Relaxed structures from a DFT study of Ti on Cu's site at the 1/2⟨110⟩ edge dislocation in Cu (Fm-3m)

They can include metastable forms and reference structures, such as a clean host or a free molecule. Learned potentials proposed many of the starting structures, and made any amorphous part.

The defect in the dipole's cell (Cu743Ti), relaxed in PBEsol with the first 502 atoms held:
744
Lattice="39.2928 0 0 0.0652 24.6673 2.1821 0 0 8.7284" pbc="T T T"
Cu 12.999 1.242 0.629
Cu 15.63 1.194 0.639
Cu 18.799 7.198 0.646
Cu 26.096 0.787 0.714
Cu 28.706 0.751 0.716
Cu 31.32 0.75 0.717
Cu 33.928 0.782 0.716
Cu 23.487 0.863 0.704
Cu 36.534 0.855 0.705
Cu 20.872 0.974 0.684
Cu 39.145 0.963 0.687
Cu 18.251 1.096 0.66
Cu 4.413 7.314 0.707
Cu 16.393 7.328 0.745
Cu 6.801 7.376 0.841
Cu 14.007 7.36 0.882
Cu 9.194 7.347 0.952
Cu 11.606 7.337 0.968
Cu 11.69 3.262 1.247
Cu 1.09 3.043 1.344
Cu 19.637 3.057 1.338
Cu 3.714 3.163 1.313
Cu 6.355 3.248 1.277
Cu 14.358 3.248 1.267
Cu 17.007 3.177 1.303
Cu 9.016 3.266 1.251
Cu 25.071 9.005 1.345
Cu 27.552 8.967 1.328
Cu 30.038 8.955 1.322
Cu 32.524 8.962 1.328
Cu 35.009 8.998 1.342
Cu 27.433 2.8 1.384
Cu 30.016 2.782 1.385
Cu 32.599 2.797 1.386
Cu 35.184 2.846 1.381
Cu 22.25 2.94 1.364
Cu 24.846 2.852 1.379
Cu 37.776 2.931 1.367
Cu 22.6 9.085 1.366
Cu 37.483 9.075 1.36
Cu 0.648 9.191 1.385
Cu 20.147 9.207 1.397
Cu 17.708 9.346 1.448
Cu 25.18 15.216 1.362
Cu 34.923 15.206 1.37
Cu 22.742 15.31 1.433
Cu 15.269 9.433 1.52
Cu 20.303 15.45 1.482
Cu 17.848 15.568 1.511
Cu 12.832 9.444 1.587
Cu 10.356 5.27 1.825
Cu 13.034 5.269 1.841
Cu 4.961 5.233 1.935
Cu 15.742 5.24 1.909
Cu 7.671 5.276 1.856
Cu 28.846 17.306 1.912
Cu 31.258 17.299 1.918
Cu 21.044 5.02 2.031
Cu 38.989 5.01 2.039
Cu 2.3 5.124 2.001
Cu 18.425 5.138 1.986
Cu 26.448 17.282 2.005
Cu 33.654 17.268 2.021
Cu 28.745 4.833 2.072
Cu 31.298 4.831 2.073
Cu 23.625 4.925 2.056
Cu 26.189 4.862 2.068
Cu 33.853 4.858 2.071
Cu 36.414 4.918 2.061
Cu 28.811 11.034 2.053
Cu 31.277 11.031 2.054
Cu 33.744 11.046 2.075
Cu 23.883 11.112 2.106
Cu 26.346 11.054 2.075
Cu 36.209 11.102 2.103
Cu 21.429 11.22 2.137
Cu 24.061 17.325 2.143
Cu 18.982 11.357 2.171
Cu 16.533 11.468 2.212
Cu 21.652 17.459 2.234
Cu 27.432 23.404 2.246
Cu 30.076 23.39 2.249
Cu 32.718 23.4 2.246
Cu 24.803 23.457 2.235
Cu 35.344 23.451 2.234
Cu 22.181 23.559 2.213
Cu 19.561 23.681 2.189
Cu 16.947 23.789 2.17
Cu 19.193 17.585 2.266
Cu 14.316 1.224 2.814
Cu 16.941 1.15 2.831
Cu 24.998 6.94 2.784
Cu 27.512 6.899 2.781
Cu 30.03 6.886 2.78
Cu 32.547 6.896 2.782
Cu 35.064 6.934 2.784
Cu 22.495 7.017 2.787
Cu 37.572 7.008 2.784
Cu 0.765 7.115 2.794
Cu 20.02 7.13 2.805
Cu 3.209 7.248 2.841
Cu 25.143 13.148 2.826
Cu 27.597 13.119 2.782
Cu 30.048 13.114 2.764
Cu 32.5 13.112 2.784
Cu 34.956 13.138 2.828
Cu 30.013 0.746 2.898
Cu 24.791 0.82 2.893
Cu 27.4 0.765 2.898
Cu 32.625 0.761 2.899
Cu 35.231 0.814 2.894
Cu 22.18 0.915 2.877
Cu 37.838 0.906 2.879
Cu 19.562 1.036 2.854
Cu 17.591 7.269 2.869
Cu 22.69 13.235 2.871
Cu 20.244 13.369 2.907
Cu 17.794 13.494 2.938
Cu 5.608 7.36 2.953
Cu 15.2 7.36 2.996
Cu 20.692 19.578 3.042
Cu 18.099 19.684 3.009
Cu 12.81 7.347 3.118
Cu 7.995 7.365 3.088
Cu 23.334 19.458 3.099
Cu 10.399 7.336 3.155
Cu 26.039 19.384 3.182
Cu 28.735 19.375 3.229
Cu 31.409 19.37 3.226
Cu 34.108 19.375 3.173
Cu 7.683 3.263 3.444
Cu 10.353 3.264 3.428
Cu 13.026 3.259 3.437
Cu 20.946 2.996 3.534
Cu 39.077 2.984 3.539
Cu 2.4 3.104 3.512
Cu 18.324 3.12 3.504
Cu 5.032 3.214 3.477
Cu 15.685 3.222 3.467
Cu 23.833 9.04 3.537
Cu 26.311 8.982 3.518
Cu 28.795 8.958 3.506
Cu 31.281 8.956 3.506
Cu 33.767 8.975 3.517
Cu 36.248 9.031 3.533
Cu 26.4 15.2 3.506
Cu 28.835 15.202 3.456
Cu 31.267 15.197 3.458
Cu 33.703 15.189 3.514
Cu 26.14 2.821 3.565
Cu 28.725 2.787 3.567
Cu 31.308 2.786 3.568
Cu 33.891 2.817 3.567
Cu 23.549 2.892 3.555
Cu 36.479 2.884 3.558
Cu 21.371 9.142 3.562
Cu 38.715 9.129 3.553
Cu 18.926 9.278 3.602
Cu 36.143 15.245 3.589
Cu 23.96 15.253 3.582
Cu 21.523 15.38 3.643
Cu 14.05 9.445 3.74
Cu 16.489 9.4 3.664
Cu 19.077 15.513 3.68
Cu 16.613 15.611 3.704
Cu 22.108 21.536 3.732
Cu 19.487 21.659 3.703
Cu 16.885 21.76 3.683
Cu 24.745 21.429 3.769
Cu 27.402 21.386 3.801
Cu 30.075 21.38 3.811
Cu 32.746 21.379 3.798
Cu 35.399 21.422 3.766
Cu 9.018 5.274 4.016
Cu 11.693 5.269 4.009
Cu 17.093 5.196 4.133
Cu 6.315 5.265 4.074
Cu 14.385 5.262 4.051
Cu 27.644 17.294 4.13
Cu 30.053 17.308 4.084
Cu 32.459 17.282 4.141
Cu 24.909 4.889 4.246
Cu 35.132 4.884 4.25
Cu 22.338 4.968 4.228
Cu 37.699 4.961 4.234
Cu 0.993 5.065 4.204
Cu 19.741 5.077 4.194
Cu 3.622 5.183 4.154
Cu 27.579 11.041 4.244
Cu 30.044 11.031 4.232
Cu 32.511 11.035 4.245
Cu 27.468 4.844 4.253
Cu 30.021 4.828 4.255
Cu 32.575 4.841 4.255
Cu 25.114 11.077 4.273
Cu 34.978 11.068 4.271
Cu 37.438 11.149 4.3
Cu 22.654 11.16 4.304
Cu 20.205 11.288 4.336
Cu 25.255 17.287 4.257
Cu 34.846 17.277 4.274
Cu 15.642 23.831 4.346
Cu 17.758 11.419 4.373
Cu 15.305 11.501 4.418
Cu 22.862 17.388 4.38
Cu 20.428 17.526 4.438
Cu 26.115 23.425 4.424
Cu 28.753 23.394 4.43
Cu 31.399 23.391 4.43
Cu 34.033 23.419 4.424
Cu 23.492 23.503 4.407
Cu 36.653 23.495 4.406
Cu 20.87 23.62 4.383
Cu 18.253 23.739 4.361
Cu 17.949 17.636 4.453
Cu 20.872 0.974 5.048
Cu 18.251 1.096 5.024
Cu 12.999 1.242 4.993
Cu 15.63 1.194 5.003
Cu 26.254 6.915 4.964
Cu 28.771 6.889 4.962
Cu 31.288 6.888 4.963
Cu 33.806 6.911 4.966
Cu 23.744 6.974 4.967
Cu 36.32 6.966 4.966
Cu 21.253 7.069 4.975
Cu 38.819 7.058 4.969
Cu 1.993 7.179 4.992
Cu 18.799 7.198 5.011
Cu 26.37 13.128 4.984
Cu 28.823 13.116 4.951
Cu 31.274 13.112 4.952
Cu 33.728 13.119 4.987
Cu 23.916 13.183 5.031
Cu 36.183 13.174 5.033
Cu 26.096 0.787 5.079
Cu 28.706 0.751 5.08
Cu 31.32 0.75 5.081
Cu 33.928 0.782 5.08
Cu 23.487 0.863 5.068
Cu 36.534 0.855 5.07
Cu 39.145 0.963 5.051
Cu 4.413 7.314 5.071
Cu 16.393 7.328 5.109
Cu 21.467 13.3 5.072
Cu 19.02 13.436 5.105
Cu 16.565 13.54 5.136
Cu 6.801 7.376 5.206
Cu 14.007 7.36 5.246
Cu 22.005 19.517 5.248
Cu 19.391 19.634 5.205
Cu 16.812 19.727 5.182
Cu 9.194 7.347 5.316
Cu 11.606 7.337 5.332
Cu 24.681 19.411 5.322
Cu 35.464 19.403 5.313
Cu 27.392 19.376 5.395
Cu 30.071 19.374 5.415
Cu 32.754 19.367 5.389
Cu 6.355 3.248 5.641
Cu 14.358 3.248 5.632
Cu 9.016 3.266 5.615
Cu 11.69 3.262 5.612
Cu 30.051 15.202 5.632
Cu 27.433 2.8 5.749
Cu 35.184 2.846 5.746
Cu 22.25 2.94 5.728
Cu 24.846 2.852 5.743
Cu 37.776 2.931 5.731
Cu 1.09 3.043 5.708
Cu 19.637 3.057 5.702
Cu 3.714 3.163 5.677
Cu 17.007 3.177 5.668
Cu 25.071 9.005 5.709
Cu 27.552 8.967 5.693
Cu 30.038 8.955 5.686
Cu 32.524 8.962 5.692
Cu 35.009 8.998 5.707
Cu 22.6 9.085 5.73
Cu 37.483 9.075 5.724
Cu 25.18 15.216 5.727
Cu 27.619 15.199 5.657
Cu 32.484 15.189 5.662
Cu 34.923 15.206 5.734
Cu 30.016 2.782 5.75
Cu 32.599 2.797 5.75
Cu 0.648 9.191 5.75
Cu 20.147 9.207 5.761
Cu 17.708 9.346 5.812
Cu 22.742 15.31 5.798
Cu 20.303 15.45 5.846
Cu 15.269 9.433 5.884
Cu 17.848 15.568 5.875
Cu 23.424 21.477 5.933
Cu 20.795 21.598 5.898
Cu 18.184 21.713 5.874
Cu 12.832 9.444 5.951
Cu 26.071 21.399 5.969
Cu 28.737 21.382 5.991
Cu 31.411 21.378 5.99
Cu 34.075 21.391 5.966
Cu 7.671 5.276 6.22
Cu 10.356 5.27 6.189
Cu 13.034 5.268 6.205
Cu 18.425 5.138 6.35
Cu 4.961 5.233 6.299
Cu 15.742 5.24 6.273
Cu 28.846 17.306 6.276
Cu 31.258 17.299 6.282
Cu 28.745 4.833 6.436
Cu 31.298 4.831 6.437
Cu 23.625 4.925 6.421
Cu 26.189 4.862 6.432
Cu 33.853 4.858 6.435
Cu 36.414 4.918 6.425
Cu 21.044 5.02 6.395
Cu 38.989 5.01 6.403
Cu 2.3 5.124 6.365
Cu 28.811 11.034 6.417
Cu 31.277 11.031 6.418
Cu 33.744 11.046 6.439
Cu 26.346 11.054 6.439
Cu 26.448 17.282 6.369
Cu 33.654 17.268 6.385
Cu 23.883 11.112 6.471
Cu 36.209 11.102 6.468
Cu 21.429 11.22 6.501
Cu 18.982 11.357 6.535
Cu 24.061 17.325 6.507
Cu 16.947 23.789 6.534
Cu 16.533 11.468 6.577
Cu 21.652 17.459 6.599
Cu 19.193 17.585 6.631
Cu 27.432 23.404 6.61
Cu 30.076 23.39 6.613
Cu 32.718 23.4 6.61
Cu 24.803 23.457 6.599
Cu 35.344 23.451 6.598
Cu 22.181 23.559 6.577
Cu 19.561 23.681 6.553
Cu 24.998 6.94 7.148
Cu 27.512 6.899 7.145
Cu 30.03 6.886 7.144
Cu 32.547 6.896 7.146
Cu 35.064 6.934 7.148
Cu 37.572 7.008 7.148
Cu 27.597 13.119 7.146
Cu 30.049 13.114 7.128
Cu 32.5 13.112 7.148
Cu 22.18 0.915 7.241
Cu 37.838 0.906 7.243
Cu 19.562 1.036 7.218
Cu 14.316 1.224 7.178
Cu 16.941 1.15 7.195
Cu 22.495 7.017 7.151
Cu 0.765 7.115 7.157
Cu 20.02 7.13 7.168
Cu 3.209 7.248 7.204
Cu 17.591 7.269 7.233
Cu 25.143 13.148 7.19
Cu 34.956 13.138 7.192
Cu 22.69 13.235 7.235
Cu 30.013 0.746 7.262
Cu 24.791 0.82 7.256
Cu 27.4 0.765 7.262
Cu 32.625 0.761 7.263
Cu 35.231 0.814 7.258
Cu 5.608 7.36 7.316
Cu 20.244 13.369 7.271
Cu 17.794 13.494 7.303
Cu 15.2 7.36 7.36
Cu 20.692 19.578 7.406
Cu 18.099 19.684 7.374
Cu 10.399 7.336 7.519
Cu 12.809 7.347 7.482
Cu 7.995 7.365 7.452
Cu 26.039 19.384 7.546
Cu 34.108 19.375 7.537
Cu 23.334 19.458 7.463
Cu 28.735 19.375 7.593
Cu 31.409 19.37 7.59
Cu 5.032 3.214 7.841
Cu 15.685 3.222 7.83
Cu 7.683 3.263 7.808
Cu 10.353 3.264 7.792
Cu 13.026 3.259 7.801
Cu 28.835 15.202 7.82
Cu 31.267 15.197 7.823
Cu 26.14 2.821 7.929
Cu 28.725 2.787 7.931
Cu 31.308 2.786 7.932
Cu 33.891 2.817 7.931
Cu 23.549 2.892 7.919
Cu 36.479 2.884 7.921
Cu 20.946 2.996 7.898
Cu 39.077 2.984 7.902
Cu 2.4 3.104 7.875
Cu 18.324 3.12 7.868
Cu 23.833 9.04 7.901
Cu 26.311 8.982 7.882
Cu 28.795 8.958 7.869
Cu 31.281 8.956 7.869
Cu 33.767 8.975 7.881
Cu 36.248 9.031 7.896
Cu 21.371 9.142 7.926
Cu 38.715 9.129 7.917
Cu 26.4 15.2 7.871
Cu 33.703 15.189 7.878
Cu 23.96 15.253 7.947
Cu 18.926 9.278 7.965
Cu 16.489 9.4 8.028
Cu 36.143 15.245 7.954
Cu 21.523 15.379 8.007
Cu 19.077 15.513 8.045
Cu 16.885 21.76 8.048
Cu 14.05 9.445 8.104
Cu 16.613 15.611 8.069
Cu 24.745 21.429 8.134
Cu 35.399 21.422 8.13
Cu 22.108 21.536 8.097
Cu 19.487 21.659 8.067
Cu 27.402 21.386 8.165
Cu 30.075 21.38 8.176
Cu 32.746 21.379 8.162
Cu 6.315 5.265 8.438
Cu 9.018 5.274 8.38
Cu 11.693 5.269 8.373
Cu 14.385 5.262 8.414
Cu 30.053 17.308 8.448
Cu 3.622 5.183 8.518
Cu 17.093 5.196 8.497
Cu 27.644 17.294 8.494
Cu 32.459 17.282 8.506
Cu 27.468 4.844 8.616
Cu 30.021 4.828 8.618
Cu 32.575 4.841 8.619
Cu 24.909 4.889 8.609
Cu 35.132 4.884 8.613
Cu 22.338 4.968 8.592
Cu 37.699 4.961 8.597
Cu 0.993 5.065 8.568
Cu 19.741 5.077 8.558
Cu 27.579 11.041 8.608
Cu 30.044 11.031 8.596
Cu 32.511 11.035 8.608
Cu 25.114 11.077 8.637
Cu 34.978 11.068 8.635
Cu 25.255 17.287 8.622
Cu 34.846 17.277 8.638
Cu 37.438 11.149 8.663
Cu 22.654 11.16 8.668
Cu 20.205 11.288 8.699
Cu 17.758 11.419 8.737
Cu 22.862 17.388 8.744
Cu 20.87 23.62 8.748
Cu 18.253 23.739 8.725
Cu 15.642 23.831 8.711
Cu 15.305 11.501 8.782
Cu 20.428 17.526 8.803
Cu 17.949 17.636 8.818
Cu 26.115 23.425 8.789
Cu 28.753 23.394 8.795
Cu 31.399 23.391 8.795
Cu 34.033 23.419 8.789
Cu 23.492 23.503 8.771
Cu 36.653 23.495 8.771
Cu 26.254 6.915 9.328
Cu 28.771 6.889 9.326
Cu 31.288 6.888 9.327
Cu 33.806 6.911 9.329
Cu 23.744 6.974 9.331
Cu 36.32 6.966 9.33
Cu 21.253 7.069 9.338
Cu 38.819 7.058 9.332
Cu 26.37 13.128 9.349
Cu 28.823 13.116 9.315
Cu 31.274 13.112 9.317
Cu 1.993 7.179 9.356
Cu 33.728 13.119 9.352
Cu 23.916 13.183 9.396
Cu 36.183 13.174 9.398
Cu 21.467 13.3 9.436
Cu 19.02 13.436 9.47
Cu 16.565 13.54 9.501
Cu 16.812 19.727 9.546
Cu 22.005 19.517 9.613
Cu 19.391 19.634 9.57
Cu 24.681 19.411 9.687
Cu 35.464 19.403 9.677
Cu 27.392 19.376 9.76
Cu 30.071 19.374 9.78
Cu 32.754 19.367 9.753
Cu 27.619 15.199 10.022
Cu 30.051 15.202 9.997
Cu 32.484 15.189 10.027
Cu 18.184 21.713 10.239
Cu 26.071 21.399 10.334
Cu 34.075 21.391 10.331
Cu 23.424 21.477 10.297
Cu 20.795 21.598 10.263
Cu 28.737 21.382 10.356
Cu 31.411 21.378 10.355
Cu 5.089 1.186 0.642
Cu 7.713 1.242 0.629
Cu 10.354 1.256 0.626
Cu 2.469 1.084 0.664
Cu 3.088 9.327 1.431
Cu 37.359 15.303 1.44
Cu 5.526 9.43 1.499
Cu 0.505 15.439 1.485
Cu 2.961 15.559 1.513
Cu 5.436 15.637 1.543
Cu 15.377 15.643 1.532
Cu 12.897 15.678 1.546
Cu 10.4 9.441 1.608
Cu 7.966 9.453 1.573
Cu 7.923 15.677 1.558
Cu 10.411 15.689 1.552
Cu 38.663 11.207 2.131
Cu 6.505 23.866 2.149
Cu 1.818 11.342 2.164
Cu 4.265 11.458 2.205
Cu 36.039 17.319 2.158
Cu 38.45 17.452 2.244
Cu 37.961 23.551 2.214
Cu 1.286 23.67 2.192
Cu 3.899 23.782 2.169
Cu 9.114 23.896 2.155
Cu 11.728 23.894 2.161
Cu 14.34 23.864 2.162
Cu 6.721 11.51 2.258
Cu 9.175 11.529 2.288
Cu 11.626 11.529 2.29
Cu 14.079 11.517 2.259
Cu 1.618 17.576 2.272
Cu 4.095 17.669 2.276
Cu 6.637 17.729 2.275
Cu 14.194 17.732 2.276
Cu 16.701 17.677 2.273
Cu 9.184 17.755 2.278
Cu 11.68 17.756 2.278
Cu 3.78 1.139 2.834
Cu 6.399 1.223 2.814
Cu 9.031 1.252 2.808
Cu 11.678 1.251 2.809
Cu 1.16 1.023 2.857
Cu 37.407 13.225 2.871
Cu 0.558 13.356 2.905
Cu 3.008 13.482 2.938
Cu 5.47 13.567 2.973
Cu 7.937 13.605 3
Cu 10.406 13.61 3.008
Cu 12.871 13.603 2.995
Cu 15.335 13.571 2.969
Cu 0.143 19.569 3.041
Cu 2.733 19.674 3.01
Cu 5.304 19.756 2.978
Cu 7.867 19.802 2.973
Cu 10.422 19.816 2.987
Cu 12.976 19.805 2.989
Cu 15.532 19.761 2.993
Cu 36.803 19.451 3.092
Cu 1.869 9.256 3.586
Cu 4.308 9.386 3.645
Cu 38.576 15.37 3.647
Cu 6.747 9.445 3.723
Cu 1.726 15.501 3.683
Cu 4.19 15.599 3.704
Cu 6.679 15.663 3.734
Cu 9.174 15.681 3.732
Cu 11.659 15.684 3.732
Cu 14.139 15.664 3.722
Cu 38.031 21.528 3.732
Cu 1.357 21.648 3.704
Cu 3.957 21.752 3.68
Cu 6.545 21.839 3.65
Cu 14.298 21.828 3.676
Cu 9.128 21.857 3.668
Cu 11.711 21.858 3.674
Cu 9.184 9.445 3.78
Cu 11.617 9.437 3.785
Cu 0.594 11.273 4.329
Cu 5.203 23.825 4.342
Cu 7.809 23.882 4.336
Cu 10.42 23.898 4.34
Cu 13.033 23.883 4.342
Cu 3.036 11.396 4.363
Cu 5.492 11.493 4.41
Cu 37.24 17.383 4.393
Cu 0.382 17.517 4.442
Cu 5.359 17.701 4.426
Cu 7.915 17.743 4.426
Cu 39.272 23.609 4.384
Cu 2.595 23.728 4.361
Cu 7.949 11.525 4.454
Cu 10.405 11.518 4.474
Cu 12.852 11.525 4.46
Cu 2.855 17.624 4.463
Cu 12.938 17.747 4.455
Cu 15.447 17.709 4.457
Cu 10.431 17.755 4.466
Cu 2.469 1.084 5.027
Cu 5.088 1.187 5.005
Cu 7.713 1.243 4.992
Cu 10.354 1.255 4.99
Cu 38.63 13.289 5.071
Cu 1.781 13.422 5.104
Cu 4.228 13.51 5.13
Cu 6.586 19.811 5.144
Cu 6.703 13.578 5.167
Cu 9.181 13.588 5.182
Cu 11.639 13.607 5.187
Cu 14.103 13.592 5.166
Cu 38.128 19.509 5.243
Cu 1.445 19.624 5.204
Cu 4.026 19.716 5.18
Cu 9.139 19.809 5.167
Cu 11.696 19.812 5.169
Cu 14.253 19.786 5.172
Cu 3.089 9.327 5.796
Cu 37.359 15.303 5.803
Cu 7.839 21.854 5.848
Cu 5.526 9.429 5.864
Cu 7.967 9.452 5.938
Cu 0.503 15.439 5.852
Cu 2.954 15.554 5.876
Cu 5.419 15.605 5.888
Cu 7.94 15.646 5.904
Cu 15.377 15.643 5.896
Cu 10.417 15.684 5.915
Cu 12.898 15.678 5.912
Cu 36.716 21.471 5.931
Cu 39.341 21.59 5.897
Cu 2.658 21.703 5.873
Cu 5.25 21.8 5.853
Cu 13.005 21.848 5.854
Cu 15.591 21.8 5.861
Cu 10.42 21.862 5.853
Cu 10.4 9.44 5.973
Cu 38.664 11.207 6.496
Cu 1.818 11.341 6.529
Cu 36.034 17.319 6.522
Cu 3.899 23.782 6.534
Cu 6.506 23.864 6.519
Cu 9.115 23.896 6.521
Cu 11.728 23.895 6.523
Cu 14.339 23.863 6.525
Cu 4.265 11.457 6.57
Cu 6.72 11.513 6.617
Cu 14.078 11.518 6.624
Cu 38.441 17.452 6.608
Cu 1.592 17.576 6.636
Cu 4.082 17.67 6.639
Ti 6.637 17.73 6.641
Cu 14.202 17.732 6.64
Cu 16.706 17.677 6.637
Cu 9.196 17.756 6.641
Cu 11.706 17.756 6.642
Cu 37.962 23.55 6.577
Cu 1.287 23.671 6.554
Cu 9.175 11.528 6.652
Cu 11.626 11.527 6.655
Cu 1.156 1.027 7.224
Cu 3.78 1.14 7.198
Cu 6.399 1.225 7.176
Cu 9.03 1.254 7.172
Cu 11.681 1.256 7.176
Cu 37.408 13.226 7.235
Cu 0.56 13.357 7.272
Cu 3.011 13.484 7.302
Cu 5.47 13.559 7.336
Cu 15.335 13.572 7.333
Cu 7.937 13.595 7.364
Cu 10.403 13.612 7.372
Cu 12.87 13.603 7.362
Cu 0.142 19.568 7.403
Cu 2.725 19.68 7.375
Cu 5.28 19.786 7.365
Cu 7.889 19.837 7.36
Cu 10.43 19.822 7.352
Cu 12.977 19.805 7.351
Cu 15.532 19.761 7.358
Cu 36.805 19.45 7.456
Cu 1.87 9.258 7.952
Cu 4.307 9.388 8.01
Cu 38.577 15.371 8.012
Cu 1.733 15.505 8.048
Cu 6.544 21.835 8.031
Cu 14.297 21.828 8.039
Cu 9.146 21.882 8.041
Cu 11.716 21.862 8.037
Cu 6.747 9.448 8.086
Cu 9.184 9.447 8.144
Cu 4.202 15.609 8.07
Cu 6.679 15.632 8.111
Cu 9.162 15.69 8.097
Cu 11.652 15.687 8.098
Cu 14.138 15.665 8.087
Cu 38.031 21.528 8.096
Cu 1.351 21.652 8.068
Cu 3.937 21.773 8.052
Cu 11.616 9.44 8.15
Cu 0.596 11.274 8.694
Cu 3.041 11.405 8.73
Cu 39.27 23.61 8.749
Cu 2.585 23.739 8.73
Cu 5.202 23.826 8.708
Cu 7.809 23.883 8.702
Cu 10.429 23.911 8.708
Cu 13.034 23.884 8.707
Cu 5.492 11.496 8.776
Cu 7.948 11.527 8.821
Cu 10.4 11.529 8.84
Cu 12.85 11.526 8.825
Cu 37.24 17.383 8.756
Cu 0.381 17.518 8.813
Cu 2.854 17.63 8.815
Cu 12.938 17.748 8.827
Cu 15.448 17.71 8.82
Cu 10.431 17.761 8.819
Cu 5.358 17.706 8.854
Cu 7.917 17.749 8.855
Cu 38.63 13.289 9.435
Cu 1.785 13.426 9.468
Cu 4.24 13.533 9.501
Cu 6.703 13.573 9.547
Cu 14.102 13.592 9.53
Cu 4.011 19.724 9.547
Cu 6.586 19.781 9.52
Cu 9.154 19.818 9.534
Cu 11.704 19.816 9.535
Cu 14.254 19.788 9.536
Cu 9.169 13.612 9.552
Cu 11.635 13.612 9.551
Cu 38.126 19.51 9.609
Cu 1.437 19.626 9.57
Cu 2.653 21.706 10.239
Cu 5.25 21.792 10.215
Cu 7.838 21.845 10.21
Cu 13.007 21.849 10.222
Cu 15.591 21.8 10.225
Cu 10.425 21.865 10.219
Cu 36.716 21.471 10.295
Cu 39.339 21.591 10.265
